Relaxed surfaces of Na2SO5H10 (Cmcm)

Miller indices refer to the conventional cell with roughly a = 6.4 Å, b = 12.4 Å, c = 8.6 Å. A slab's termination, or an adsorbate's site, needn't be the most stable one. Unless it was free, the lattice is the bulk crystal's, which may come from another functional.

A (010) slab (40 H, 8 Na, 20 O and 4 S atoms), relaxed in r2SCAN:
72
Lattice="6.407 0 0 0 8.6099 0 0 0 27.2918" pbc="T T F"
O 0 7.376 7.362
H 0.745 7.908 7.692
H 5.662 7.908 7.692
Na 3.204 2.067 8.348
Na 0 5.367 8.391
O 1.717 0.383 8.887
O 4.69 0.383 8.887
O 1.606 3.706 8.919
O 4.801 3.706 8.919
H 2.141 4.446 9.318
H 4.266 4.446 9.318
H 2.133 8.179 9.263
H 4.274 8.179 9.263
H 1.133 0.752 9.587
H 5.274 0.752 9.587
H 1.154 3.232 9.66
H 5.253 3.232 9.66
S 3.204 6.266 9.868
S 0 2.002 11.188
H 2.016 5.205 11.414
H 4.391 5.205 11.414
H 2 7.381 11.375
H 4.407 7.381 11.375
H 1.105 0.011 11.766
H 5.302 0.011 11.766
H 1.11 3.972 11.807
H 5.297 3.972 11.807
H 2.415 1.986 11.9
H 3.992 1.986 11.9
O 1.531 7.817 12.127
O 4.876 7.817 12.127
O 1.529 4.782 12.164
O 4.878 4.782 12.164
O 3.204 1.997 12.476
Na 0 6.31 13.122
Na 3.204 8.445 13.629
Na 3.204 4.14 13.663
Na 0 2.005 14.17
O 3.204 6.302 14.816
O 1.529 0.477 15.127
O 4.878 0.477 15.127
O 1.531 3.512 15.164
O 4.876 3.512 15.164
H 2.415 6.291 15.392
H 3.992 6.291 15.392
H 1.105 4.316 15.526
H 5.302 4.316 15.526
H 1.11 8.277 15.484
H 5.297 8.277 15.484
H 2.016 0.9 15.878
H 4.391 0.9 15.878
H 2 3.076 15.917
H 4.407 3.076 15.917
S 0 6.307 16.104
S 3.204 1.961 17.424
H 1.154 7.537 17.632
H 5.253 7.537 17.632
H 1.133 5.057 17.705
H 5.274 5.057 17.705
H 2.141 0.141 17.974
H 4.266 0.141 17.974
H 2.133 3.874 18.029
H 4.274 3.874 18.029
O 1.717 4.688 18.405
O 4.69 4.688 18.405
O 1.606 8.011 18.373
O 4.801 8.011 18.373
Na 0 1.062 18.901
Na 3.204 6.372 18.944
H 0.745 3.603 19.599
H 5.662 3.603 19.599
O 0 3.071 19.93

A (010) slab (40 H, 8 Na, 20 O and 4 S atoms), relaxed in r2SCAN:
72
Lattice="6.407 0 0 0 8.6099 0 0 0 25.7198" pbc="T T F"
H 1.815 5.011 7.22
H 4.592 5.011 7.22
H 1.815 7.904 7.22
H 4.592 7.904 7.22
S 0 2.152 7.71
H 1.028 0.368 7.996
H 5.379 0.368 7.996
H 1.028 3.937 7.996
H 5.379 3.937 7.996
H 2.402 2.152 8.083
H 4.005 2.152 8.083
O 1.504 4.823 8.109
O 4.903 4.823 8.109
O 1.504 8.092 8.109
O 4.903 8.092 8.109
O 3.204 2.152 8.647
Na 0 6.457 9.057
Na 3.204 0.028 9.699
Na 3.204 4.277 9.699
Na 0 2.152 10.438
O 3.204 6.457 10.767
O 1.57 0.612 11.295
O 4.837 0.612 11.295
O 1.57 3.693 11.295
O 4.837 3.693 11.295
H 2.417 6.457 11.346
H 3.99 6.457 11.346
H 1.126 4.51 11.612
H 5.281 4.51 11.612
H 1.126 8.405 11.612
H 5.281 8.405 11.612
S 0 6.457 12.007
H 2.034 1.006 12.066
H 4.373 1.006 12.066
H 2.034 3.299 12.066
H 4.373 3.299 12.066
S 3.204 2.152 13.713
H 1.17 5.311 13.654
H 5.237 5.311 13.654
H 1.17 7.604 13.654
H 5.237 7.604 13.654
H 2.077 0.205 14.108
H 4.33 0.205 14.108
H 2.077 4.1 14.108
H 4.33 4.1 14.108
H 0.786 2.152 14.374
H 5.621 2.152 14.374
O 1.634 4.917 14.424
O 4.773 4.917 14.424
O 1.634 7.998 14.424
O 4.773 7.998 14.424
O 0 2.152 14.952
Na 3.204 6.457 15.282
Na 0 4.333 16.021
Na 0 8.581 16.021
Na 3.204 2.152 16.663
O 0 6.457 17.073
O 1.7 0.518 17.611
O 4.707 0.518 17.611
O 1.7 3.787 17.611
O 4.707 3.787 17.611
H 0.802 6.457 17.636
H 5.605 6.457 17.636
H 2.175 4.673 17.723
H 4.232 4.673 17.723
H 2.175 8.242 17.723
H 4.232 8.242 17.723
S 3.204 6.457 18.009
H 1.389 0.706 18.5
H 5.019 0.706 18.5
H 1.389 3.599 18.5
H 5.019 3.599 18.5

A (111) slab (60 H, 12 Na, 30 O and 6 S atoms), relaxed in r2SCAN with the first 51 atoms held:
108
Lattice="7.0106 0 0 2.9277 10.3252 0 0 0 30.1825" pbc="T T F"
O 3.276 5.437 11.85
Na 8.166 4.478 12.149
H 7.001 7.092 12.1
H 4.777 9.869 12.136
H 2.32 1.864 12.198
H 7.472 9.412 12.162
O 6.045 3.52 12.448
H 3.747 5.348 12.709
O 7.154 6.56 12.904
Na 6.194 1.255 13.12
H 5.557 4.071 13.097
O 7.564 9.799 13.06
H 6.281 6.319 13.268
H 6.667 10.098 13.333
O 3.276 7.969 13.526
H 3.764 8.781 13.78
H 3.747 7.213 13.943
S 1.766 0.522 14.226
H 1.849 2.828 14.31
O 1.758 3.806 14.315
H 2.654 4.174 14.483
Na 8.166 8.068 14.525
H 3.74 1.637 14.567
O 4.636 2.005 14.736
H 4.544 2.983 14.741
S 4.628 5.289 14.825
H 5.574 8.923 15.107
H 5.557 7.355 15.271
O 6.045 8.168 15.525
H 2.654 6.039 15.717
H 3.04 9.817 15.783
Na 7.21 4.556 15.931
H 0.837 1.74 15.953
O 8.768 6.337 15.991
O 9.178 9.576 16.147
H 2.647 0.463 16.341
O 7.359 2.291 16.603
Na 5.238 1.333 16.901
H 4.073 3.947 16.852
H 4.544 6.267 16.915
H 8.86 6.724 16.888
H 9.331 9.044 16.951
O 3.117 0.374 17.2
H 0.819 2.203 17.461
O 4.226 3.415 17.656
H 2.629 0.925 17.849
O 4.636 6.653 17.812
Na 6.194 8.434 17.872
H 3.353 3.174 18.02
H 3.74 6.952 18.085
O 7.359 4.823 18.278
H 7.165 2.27 7.461
O 7.393 2.637 8.32
O 3.24 0.689 8.694
H 6.517 2.95 8.693
Na 2.18 4.11 8.745
H 3.827 1.44 8.902
H 6.625 10.216 9.035
H 4.744 5.989 9.358
O 4.586 6.949 9.396
H 5.469 7.357 9.515
S 4.688 3.57 9.675
Na 1.217 0.885 9.796
H 6.689 4.896 9.802
O 7.6 5.237 9.925
H 7.522 6.229 9.987
S 7.442 8.386 10.334
H 5.57 1.61 10.388
H 5.588 0.036 10.544
O 6.102 0.859 10.741
H 3.094 2.624 11.044
Na 3.098 7.699 11.044
H 5.575 9.124 10.992
H 3.795 4.893 11.204
O 4.672 9.479 11.248
O 2.197 2.418 11.407
H 5.549 3.579 11.578
H 7.866 5.628 18.505
H 7.851 4.073 18.676
H 8.877 10.006 19.041
O 5.853 0.657 19.091
S 8.768 7.731 19.097
H 6.754 1.024 19.235
Na 5.22 4.878 19.26
H 3.792 8.83 19.366
H 4.559 10.199 19.501
S 1.695 2.157 19.649
O 4.672 9.223 19.563
H 2.642 5.711 19.978
H 2.637 4.177 20.299
H 7.166 6.879 20.299
H 6.803 2.772 20.528
O 3.119 5.016 20.481
Na 4.255 1.331 20.603
H 8 8.895 20.728
O 5.904 3.055 20.864
O 6.465 6.513 20.909
H 2.828 7.669 21.076
H 1.811 1.1 21.47
H 6.997 6.024 21.545
O 7.622 9.404 21.502
H 6.09 3.532 21.677
Na 5.359 8.585 21.652
H 3.339 6.526 21.907
O 3.284 7.493 21.936
H 8.276 9.251 22.193
O 2.095 0.55 22.261
H 1.773 1.037 23.023

A (100) slab (80 H, 16 Na, 40 O and 8 S atoms), relaxed in r2SCAN:
144
Lattice="8.6099 0 0 0 12.4718 0 0 0 28.6215" pbc="T T F"
H 0.554 2.073 7.116
H 3.75 2.073 7.116
H 4.859 10.399 7.116
H 8.055 10.399 7.116
O 0.298 1.94 8.031
O 4.007 1.94 8.031
O 4.603 10.531 8.031
O 8.312 10.531 8.031
H 0.869 2.576 8.536
H 3.436 2.576 8.536
H 5.174 9.895 8.536
H 7.741 9.895 8.536
H 6.457 1.775 9.051
H 2.152 10.697 9.051
Na 0 0 9.411
Na 4.305 0 9.411
O 6.457 1.047 9.683
O 2.152 11.425 9.683
S 2.152 3.85 9.757
S 6.457 8.621 9.757
Na 6.457 5.957 9.9
Na 2.152 6.515 9.9
H 6.457 1.482 10.564
H 0.222 4.324 10.559
H 4.083 4.324 10.559
H 4.527 8.147 10.559
H 8.388 8.147 10.559
H 2.152 10.99 10.564
H 1.064 2.244 10.797
H 3.241 2.244 10.797
H 5.369 10.228 10.797
H 7.546 10.228 10.797
O 4.932 4.664 10.952
O 7.982 4.664 10.952
O 0.627 7.808 10.952
O 3.678 7.808 10.952
O 0.631 1.447 11.19
O 3.674 1.447 11.19
O 4.936 11.025 11.19
O 7.979 11.025 11.19
H 5.33 3.914 11.447
H 7.585 3.914 11.447
H 1.025 8.558 11.447
H 3.28 8.558 11.447
H 4.488 1.771 11.627
H 8.427 1.771 11.627
H 0.183 10.701 11.627
H 4.122 10.701 11.627
H 2.152 4.51 11.933
H 6.457 7.962 11.933
S 6.457 2.324 12.733
O 2.152 5.145 12.689
Na 0 6.236 12.679
Na 4.305 6.236 12.679
O 6.457 7.327 12.689
S 2.152 10.148 12.733
Na 2.152 0.564 12.754
Na 6.457 11.908 12.754
H 2.152 4.62 13.512
H 6.457 7.852 13.512
H 4.486 1.853 13.844
H 8.429 1.853 13.844
H 0.181 10.618 13.844
H 4.124 10.618 13.844
H 5.337 3.927 13.879
H 7.578 3.927 13.879
H 1.032 8.545 13.879
H 3.273 8.545 13.879
O 0.629 1.531 14.294
O 3.676 1.531 14.294
O 4.934 4.705 14.327
O 7.981 4.705 14.327
O 0.629 7.767 14.327
O 3.676 7.767 14.327
O 4.934 10.941 14.294
O 7.981 10.941 14.294
H 1.032 2.309 14.742
H 3.273 2.309 14.742
H 5.337 10.163 14.742
H 7.578 10.163 14.742
H 0.181 4.383 14.778
H 4.124 4.383 14.778
H 4.486 8.089 14.778
H 8.429 8.089 14.778
H 6.457 1.616 15.109
H 2.152 10.856 15.109
Na 0 0 15.943
Na 4.305 0 15.943
O 6.457 1.091 15.933
S 2.152 3.912 15.888
Na 6.457 5.672 15.868
Na 2.152 6.8 15.868
S 6.457 8.559 15.888
O 2.152 11.381 15.933
H 6.457 1.726 16.689
H 2.152 10.746 16.689
H 0.183 4.465 16.995
H 4.122 4.465 16.995
H 4.488 8.007 16.995
H 8.427 8.007 16.995
H 1.025 2.322 17.175
H 3.28 2.322 17.175
H 5.33 10.15 17.175
H 7.585 10.15 17.175
O 4.936 4.789 17.431
O 7.979 4.789 17.431
O 0.631 7.683 17.431
O 3.674 7.683 17.431
O 0.627 1.572 17.67
O 3.678 1.572 17.67
O 4.932 10.9 17.67
O 7.982 10.9 17.67
H 5.369 3.992 17.825
H 7.546 3.992 17.825
H 1.064 8.48 17.825
H 3.241 8.48 17.825
H 4.527 1.912 18.062
H 8.388 1.912 18.062
H 2.152 4.754 18.058
H 6.457 7.718 18.058
H 0.222 10.56 18.062
H 4.083 10.56 18.062
Na 2.152 0.279 18.721
Na 6.457 12.192 18.721
S 6.457 2.385 18.865
O 2.152 5.189 18.939
O 6.457 7.283 18.939
S 2.152 10.086 18.865
Na 0 6.236 19.211
Na 4.305 6.236 19.211
H 2.152 4.461 19.57
H 6.457 8.011 19.57
H 5.174 3.66 20.085
H 7.741 3.66 20.085
H 0.869 8.812 20.085
H 3.436 8.812 20.085
O 4.603 4.295 20.591
O 8.312 4.295 20.591
O 0.298 8.176 20.591
O 4.007 8.176 20.591
H 4.859 4.163 21.505
H 8.055 4.163 21.505
H 0.554 8.309 21.505
H 3.75 8.309 21.505

A (112) slab (60 H, 12 Na, 30 O and 6 S atoms), relaxed in r2SCAN with the first 45 atoms held:
108
Lattice="7.0106 0 0 -1.1552 14.2845 0 0 0 26.4018" pbc="T T F"
O 3.481 4.592 11.126
H 5.126 9.148 11.177
H -0.694 12.433 11.164
H 5.968 1.873 11.277
O 0.602 6.43 11.328
H 3.622 12.873 11.291
O 5.095 1.525 11.541
H 3.389 5.512 11.456
H 1.499 6.721 11.61
O 2.121 10.618 11.969
H 5.248 0.756 12.122
H 1.491 2.603 12.127
H 2.592 9.766 12.112
O -0.602 12.499 12.139
H -0.318 3.937 12.187
S 3.473 7.658 12.303
H 2.609 11.3 12.479
H 5.512 12.69 12.496
Na 0.956 14.159 12.788
O 1.962 2.234 12.908
Na 4.083 3.237 12.945
Na 0 10.379 12.945
O 6.204 4.241 12.982
Na 6.055 6.6 13.102
H 1.499 8.069 13.394
H 4.401 9.459 13.411
S 3.538 13.1 13.587
H 1.474 2.537 13.703
H 6.674 3.871 13.762
H 2.918 5.718 13.768
O 0.602 8.26 13.751
H 4.419 10.992 13.778
O 4.89 10.141 13.92
O 3.071 4.949 14.349
H 5.512 14.038 14.28
H 4.777 0.962 14.433
O 0.553 0.045 14.561
H 2.198 4.601 14.612
H 3.389 7.886 14.599
H 0.694 8.325 14.726
H 1.885 11.61 14.712
O 4.685 1.882 14.763
H 0.461 0.964 14.891
H 5.582 2.173 15.045
O 1.012 11.262 14.976
H 4.682 9.568 7.138
H 3.125 2.735 7.755
O 4.744 9.414 8.085
O 6.125 0.765 8.386
H 5.214 10.254 8.424
H 5.426 14.187 8.474
O 3.346 2.865 8.681
H 6.711 1.429 8.789
H 4.783 7.544 8.813
H 3.107 9.073 8.901
H 2.461 3.04 9.118
S -0.791 11.966 9.088
O 5.05 6.817 9.4
Na 5.106 4.325 9.501
O 2.328 8.911 9.471
Na 4.128 0.698 9.572
Na 0.162 7.993 9.689
Na 1.765 11.312 9.796
H 4.381 12.537 9.942
H 0.25 13.919 9.913
S 0.595 3.326 10.234
H 4.587 7.022 10.245
O 1.952 0.335 10.338
H 1.435 1.171 10.282
H 2.712 8.558 10.311
O 3.491 12.812 10.318
H 5.915 10.326 10.413
H 2.574 4.298 10.863
O 6.013 9.481 10.948
H 0.693 5.506 10.991
O 6.232 6.064 15.405
H -0.286 5.227 15.545
H 1.14 10.431 15.494
H 4.423 12.254 15.481
O 3.486 7.975 15.573
S 0.577 3.087 15.691
H 2.678 13.598 15.664
H -0.264 6.771 15.86
H 2.581 8.175 15.938
Na 5.157 9.508 16.132
O 4.798 11.919 16.339
Na 4.083 5.84 16.385
Na -0.057 12.941 16.359
Na 3.141 2.032 16.525
O 2.32 13.87 16.542
H 5.707 3.438 16.838
S 0.647 8.636 16.857
H 4.274 12.381 17.001
H 2.164 13.05 17.04
H 0.538 1.436 17.072
H 1.469 4.961 17.104
O 4.832 3.593 17.282
H 1.566 6.484 17.428
O 2.044 5.632 17.51
H 1.093 10.615 17.6
O 0.705 0.643 17.653
H 6.151 7.254 17.923
O 1.229 11.566 17.903
H 5.053 4.133 18.05
O 5.404 6.677 18.218
H 0.296 0.874 18.49
H 1.207 11.508 18.861
H 5.096 7.076 19.035
